Relaxed structures: Fm-3m NaI(110) on F-43m ScAuSn(110)

1 cell of NaI(110) on 1 of ScAuSn(110), with [1-10] along [1-10]; the film is strained by +1.1% and +1.1% in the plane and −0.7% along its normal. The learned potential PET-MAD placed the film on the substrate, for up to three pairs of terminations. DFT then relaxed up to 6 Å on each side of the interface, with the rest of the substrate held and the rest of the film rigid, and the same atoms of each slab alone.

The interface (10 Au, 8 I, 8 Na, 10 Sc and 10 Sn atoms), relaxed in r2SCAN+rVV10:
46
Lattice="4.5607 0 0 0 6.4499 0 0 0 51.84" pbc="T T F"
Sn 2.275 0.13 6.506
Sc 2.279 3.28 6.837
Au 4.56 4.958 6.786
Sc 0.002 0.005 9.002
Au 2.281 1.576 9.029
Sn 4.559 3.204 9.014
Sn 2.28 0 11.301
Sc 2.28 3.225 11.301
Au 0 4.837 11.301
Sc 0 0 13.581
Au 2.28 1.613 13.581
Sn 0 3.225 13.581
Sn 2.28 0 15.861
Sc 2.28 3.225 15.861
Au 0 4.837 15.861
Sc 0 0 18.142
Au 2.28 1.613 18.142
Sn 0 3.225 18.142
Sn 2.28 0 20.422
Sc 2.28 3.225 20.422
Au 0 4.837 20.422
Sc 0 0 22.703
Au 2.28 1.613 22.703
Sn 0 3.225 22.703
Sc 2.281 3.234 24.975
Au 0.001 4.848 24.972
Sn 2.281 6.415 24.965
Au 2.282 1.684 27.095
Sc 0.002 6.413 27.259
Sn 0.002 3.336 27.368
I 2.276 0.043 29.666
Na 2.282 3.369 29.667
Na 4.558 0.052 31.982
I 4.559 3.27 31.953
I 2.278 0.044 34.182
Na 2.279 3.268 34.186
Na 4.559 0.043 36.44
I 4.559 3.268 36.44
I 2.278 0.043 38.68
Na 2.278 3.268 38.68
Na 4.559 0.043 40.921
I 4.559 3.268 40.921
I 2.277 0.044 43.129
Na 2.282 3.271 43.257
Na 4.557 0.049 45.165
I 4.56 3.269 45.419

The strained slab of Fm-3m NaI(110) alone (8 I and 8 Na atoms), relaxed in r2SCAN+rVV10:
16
Lattice="4.5607 0 0 0 6.4499 0 0 0 28.8" pbc="T T F"
I 2.277 0.057 6.547
Na 2.275 3.283 6.821
Na 4.558 0.056 8.702
I 4.557 3.282 8.857
I 2.277 0.055 11.035
Na 2.277 3.279 11.084
Na 4.558 0.056 13.273
I 4.558 3.281 13.273
I 2.278 0.056 15.514
Na 2.278 3.281 15.514
Na 4.558 0.056 17.755
I 4.558 3.281 17.755
I 2.277 0.057 19.962
Na 2.282 3.283 20.09
Na 4.556 0.061 21.998
I 4.56 3.282 22.253
